Relaxed structures: P6/mmm VB2(10-11) on P63mc ZnS(10-10) [4H polytype]

8 cells of VB2(10-11) on 2 of ZnS(10-10), with [10-1-2] along [1-210]; the film is strained by +4.0% and −4.3% in the plane and +0.3% along its normal. The learned potential PET-MAD placed the film on the substrate, for up to three pairs of terminations. DFT then relaxed up to 6 Å on each side of the interface, with the rest of the substrate held and the rest of the film rigid, and the same atoms of each slab alone.

The interface (96 B, 48 S, 48 V and 48 Zn atoms), relaxed in r2SCAN+rVV10:
240
Lattice="7.5918 0 0 0 12.425 0 0 0 44.8" pbc="T T F"
S 3.791 0.62 7.033
S 7.587 0.62 7.033
Zn -0.001 2.664 7.713
Zn 3.795 2.664 7.713
Zn 1.893 12.233 8.093
Zn 5.689 12.233 8.093
S 1.896 9.954 8.164
S 5.692 9.954 8.164
S 1.896 3.836 8.259
S 5.692 3.836 8.259
Zn 1.893 6.008 8.838
Zn 5.689 6.008 8.838
Zn 3.795 9.543 9.307
Zn 7.59 9.543 9.307
S 3.792 7.029 9.416
S 7.588 7.029 9.416
S 1.897 0.694 10.41
S 5.693 0.694 10.41
Zn 1.897 2.979 10.543
Zn 5.693 2.979 10.543
S 3.795 3.869 11.553
S 7.591 3.869 11.553
Zn 0 6.196 11.625
Zn 3.796 6.196 11.625
S 0 10.081 11.587
S 3.795 10.081 11.587
Zn 3.795 12.41 11.562
Zn 7.591 12.41 11.562
S 1.898 6.989 12.667
S 5.694 6.989 12.667
Zn 1.898 9.319 12.667
Zn 5.694 9.319 12.667
S 0 0.776 13.763
S 3.796 0.776 13.763
Zn 0 3.107 13.763
Zn 3.796 3.107 13.763
S 1.898 3.886 14.858
S 5.694 3.886 14.858
Zn 1.898 6.209 14.858
Zn 5.694 6.209 14.858
S 1.898 10.098 14.858
S 5.694 10.098 14.858
Zn 1.898 12.422 14.858
Zn 5.694 12.422 14.858
S 0 6.989 15.954
S 3.796 6.989 15.954
Zn 0 9.319 15.954
Zn 3.796 9.319 15.954
S 1.898 0.776 17.05
S 5.694 0.776 17.05
Zn 1.898 3.107 17.05
Zn 5.694 3.107 17.05
S 0 3.886 18.146
S 3.796 3.886 18.146
Zn 0 6.209 18.146
Zn 3.796 6.209 18.146
S 0 10.098 18.146
S 3.796 10.098 18.146
Zn 0 12.422 18.146
Zn 3.796 12.422 18.146
S 1.898 6.989 19.242
S 5.694 6.989 19.242
Zn 1.898 9.319 19.242
Zn 5.694 9.319 19.242
S 0 0.776 20.337
S 3.796 0.776 20.337
Zn 0 3.107 20.337
Zn 3.796 3.107 20.337
S 1.884 3.835 21.442
S 5.697 3.862 21.449
Zn 1.898 6.13 21.362
Zn 5.682 6.172 21.402
S 1.854 10.159 21.372
S 5.666 10.151 21.379
Zn 1.899 0.067 21.52
Zn 5.693 0.069 21.539
Zn 3.751 9.29 22.315
S 0.03 7.037 22.369
S 3.75 6.974 22.445
Zn 7.563 9.37 22.434
Zn 1.85 3.062 23.657
Zn 5.655 3.136 23.689
S 1.924 0.732 23.788
S 5.692 0.804 23.817
Zn 0.032 6.071 24.417
S 3.726 10.093 24.449
Zn 3.863 5.994 24.526
S 7.412 10.253 24.564
S 3.721 3.788 24.726
S 7.58 3.862 24.804
Zn 3.84 12.367 25.004
Zn 0.013 0.237 25.103
S 5.751 6.939 25.367
Zn 5.564 9.193 25.509
Zn 1.807 9.861 25.612
S 1.78 7.109 25.858
B 0.606 0.899 27.306
B 4.423 11.797 27.349
B 0.649 4.022 27.417
B 0.603 7.113 27.373
B 4.46 2.482 27.46
B 4.442 5.586 27.529
B 4.448 8.712 27.486
B 0.646 10.217 27.46
B 3.854 0.935 27.785
V 2.259 2.491 27.847
B 3.863 4.029 27.849
V 6.031 7.101 27.816
B 0.058 11.768 27.849
V 6.034 0.917 27.852
B 0.074 2.462 27.851
V 6.049 4.009 27.86
B 0.072 5.553 27.935
V 2.265 5.588 27.871
V 2.265 8.647 27.891
B 0.057 8.682 27.939
B 3.86 10.254 27.897
V 6.042 10.253 27.924
V 2.247 11.799 27.856
B 3.895 7.144 27.987
B 2.829 0.931 29.334
B 6.629 2.476 29.344
B 2.835 4.016 29.362
B 6.623 5.573 29.364
B 2.83 7.119 29.392
B 6.623 8.664 29.374
B 2.83 10.245 29.367
B 6.627 11.801 29.361
V 0.662 0.932 29.695
V 0.652 7.124 29.744
V 4.459 8.684 29.748
V 0.671 10.219 29.748
V 4.455 11.79 29.725
V 4.455 2.482 29.753
V 0.666 4.031 29.754
V 4.461 5.572 29.766
B 6.07 0.922 30.009
B 2.283 2.471 30.027
B 6.081 4.021 30.04
B 2.278 5.568 30.036
B 6.076 7.122 30.043
B 2.276 8.681 30.042
B 6.077 10.237 30.04
B 2.271 11.801 29.999
B 4.985 0.917 31.34
B 1.189 2.465 31.344
B 4.983 10.24 31.35
B 1.19 11.795 31.337
B 4.987 4.02 31.356
B 1.189 5.576 31.352
B 4.986 7.13 31.355
B 1.188 8.681 31.353
V 2.819 0.915 31.681
V 6.619 2.472 31.683
V 2.824 4.016 31.696
V 6.619 5.571 31.689
V 2.825 7.128 31.687
V 6.617 8.683 31.696
V 2.821 10.245 31.691
V 6.617 11.794 31.684
B 0.644 0.917 31.99
B 4.439 2.47 31.99
B 0.644 4.023 31.99
B 4.439 5.576 31.99
B 0.644 7.129 31.99
B 4.439 8.682 31.99
B 0.644 10.236 31.99
B 4.439 11.789 31.99
B 7.156 0.918 33.311
B 3.36 2.471 33.311
B 7.156 4.024 33.311
B 3.36 5.577 33.311
B 7.156 7.13 33.311
B 3.36 8.683 33.311
B 7.156 10.236 33.311
B 3.36 11.79 33.311
V 4.992 0.917 33.634
V 1.196 2.47 33.634
V 4.992 4.023 33.634
V 1.196 5.576 33.634
V 4.992 7.129 33.634
V 1.196 8.682 33.634
V 4.992 10.235 33.634
V 1.196 11.789 33.634
B 2.832 0.917 33.949
B 6.628 2.47 33.949
B 2.832 4.023 33.949
B 6.628 5.576 33.949
B 2.832 7.13 33.949
B 6.628 8.683 33.949
B 2.832 10.236 33.949
B 6.628 11.789 33.949
B 1.76 0.917 35.276
B 5.555 2.47 35.276
B 1.76 4.024 35.276
B 5.555 5.577 35.276
B 1.76 7.13 35.276
B 5.555 8.683 35.276
B 1.76 10.236 35.276
B 5.555 11.789 35.276
V 7.181 0.917 35.551
V 3.385 2.47 35.551
V 7.181 4.023 35.551
V 3.385 5.576 35.551
V 7.181 7.129 35.551
V 3.385 8.682 35.551
V 7.181 10.236 35.551
V 3.385 11.789 35.551
B 5.015 0.917 35.934
B 1.219 2.47 35.934
B 5.015 4.023 35.934
B 1.219 5.576 35.934
B 5.015 7.13 35.934
B 1.219 8.683 35.934
B 5.015 10.236 35.934
B 1.219 11.789 35.934
V 1.825 0.916 37.429
V 5.621 2.469 37.429
V 1.825 4.022 37.429
V 5.621 5.575 37.429
V 1.825 7.128 37.429
V 5.621 8.681 37.429
V 1.825 10.234 37.429
V 5.621 11.787 37.429
B 4.004 0.917 37.461
B 0.208 2.47 37.461
B 4.004 4.023 37.461
B 0.208 5.576 37.461
B 4.004 7.129 37.461
B 0.208 8.682 37.461
B 4.004 10.236 37.461
B 0.208 11.789 37.461
B 7.201 0.916 37.849
B 3.405 2.469 37.849
B 7.201 4.022 37.849
B 3.405 5.575 37.849
B 7.201 7.128 37.849
B 3.405 8.682 37.849
B 7.201 10.235 37.849
B 3.405 11.788 37.849

The strained slab of P6/mmm VB2(10-11) alone (96 B and 48 V atoms), relaxed in r2SCAN+rVV10:
144
Lattice="7.5918 0 0 0 12.425 0 0 0 24" pbc="T T F"
B 0.652 0.906 6.813
B 4.447 2.459 6.813
B 0.652 4.013 6.813
B 4.447 5.566 6.813
B 0.652 7.119 6.813
B 4.447 8.672 6.813
B 0.652 10.225 6.813
B 4.447 11.778 6.813
B 3.859 0.906 7.147
B 0.063 2.459 7.147
B 3.859 4.013 7.147
B 0.063 5.566 7.147
B 3.859 7.119 7.147
B 0.063 8.672 7.147
B 3.859 10.225 7.147
B 0.063 11.778 7.147
V 6.048 0.906 7.218
V 2.252 2.459 7.218
V 6.048 4.013 7.218
V 2.252 5.566 7.218
V 6.048 7.119 7.218
V 2.252 8.672 7.218
V 6.048 10.225 7.218
V 2.252 11.778 7.218
B 2.842 0.906 8.702
B 6.638 2.459 8.702
B 2.842 4.013 8.702
B 6.638 5.566 8.702
B 2.842 7.119 8.702
B 6.638 8.672 8.702
B 2.842 10.225 8.702
B 6.638 11.778 8.702
V 0.666 0.906 9.092
V 4.462 2.459 9.092
V 0.666 4.013 9.092
V 4.462 5.566 9.092
V 0.666 7.119 9.092
V 4.462 8.672 9.092
V 0.666 10.225 9.092
V 4.462 11.778 9.092
B 6.082 0.906 9.376
B 2.287 2.459 9.376
B 6.082 4.013 9.376
B 2.287 5.566 9.376
B 6.082 7.119 9.376
B 2.287 8.672 9.376
B 6.082 10.225 9.376
B 2.287 11.778 9.376
B 4.994 0.906 10.694
B 1.198 2.459 10.694
B 4.994 4.012 10.694
B 1.198 5.566 10.694
B 4.994 7.119 10.694
B 1.198 8.672 10.694
B 4.994 10.225 10.694
B 1.198 11.778 10.694
V 2.829 0.906 11.03
V 6.624 2.459 11.03
V 2.829 4.013 11.03
V 6.624 5.566 11.03
V 2.829 7.119 11.03
V 6.624 8.672 11.03
V 2.829 10.225 11.03
V 6.624 11.778 11.03
B 0.652 0.906 11.335
B 4.448 2.459 11.335
B 0.652 4.012 11.335
B 4.448 5.565 11.335
B 0.652 7.119 11.335
B 4.448 8.672 11.335
B 0.652 10.225 11.335
B 4.448 11.778 11.335
B 7.165 0.907 12.657
B 3.369 2.46 12.657
B 7.165 4.013 12.657
B 3.369 5.566 12.657
B 7.165 7.119 12.657
B 3.369 8.672 12.657
B 7.165 10.226 12.657
B 3.369 11.779 12.657
V 5 0.906 12.979
V 1.204 2.459 12.979
V 5 4.012 12.979
V 1.204 5.565 12.979
V 5 7.119 12.979
V 1.204 8.672 12.979
V 5 10.225 12.979
V 1.204 11.778 12.979
B 2.841 0.906 13.294
B 6.636 2.459 13.294
B 2.841 4.013 13.294
B 6.636 5.566 13.294
B 2.841 7.119 13.294
B 6.636 8.672 13.294
B 2.841 10.225 13.294
B 6.636 11.778 13.294
B 1.768 0.906 14.621
B 5.564 2.46 14.621
B 1.768 4.013 14.621
B 5.564 5.566 14.621
B 1.768 7.119 14.621
B 5.564 8.672 14.621
B 1.768 10.225 14.621
B 5.564 11.778 14.621
V 7.189 0.906 14.897
V 3.393 2.459 14.897
V 7.189 4.012 14.897
V 3.393 5.566 14.897
V 7.189 7.119 14.897
V 3.393 8.672 14.897
V 7.189 10.225 14.897
V 3.393 11.778 14.897
B 5.024 0.906 15.28
B 1.228 2.459 15.28
B 5.024 4.013 15.28
B 1.228 5.566 15.28
B 5.024 7.119 15.28
B 1.228 8.672 15.28
B 5.024 10.225 15.28
B 1.228 11.778 15.28
V 1.833 0.905 16.775
B 4.012 0.906 16.806
B 0.216 2.459 16.806
V 5.629 2.458 16.775
V 1.833 4.011 16.775
B 4.012 4.012 16.806
B 0.216 5.566 16.806
V 5.629 5.564 16.775
V 1.833 7.117 16.775
B 4.012 7.119 16.806
B 0.216 8.672 16.806
V 5.629 8.671 16.775
V 1.833 10.224 16.775
B 4.012 10.225 16.806
B 0.216 11.778 16.806
V 5.629 11.777 16.775
B 7.209 0.905 17.195
B 3.413 2.458 17.195
B 7.209 4.011 17.195
B 3.413 5.565 17.195
B 7.209 7.118 17.195
B 3.413 8.671 17.195
B 7.209 10.224 17.195
B 3.413 11.777 17.195
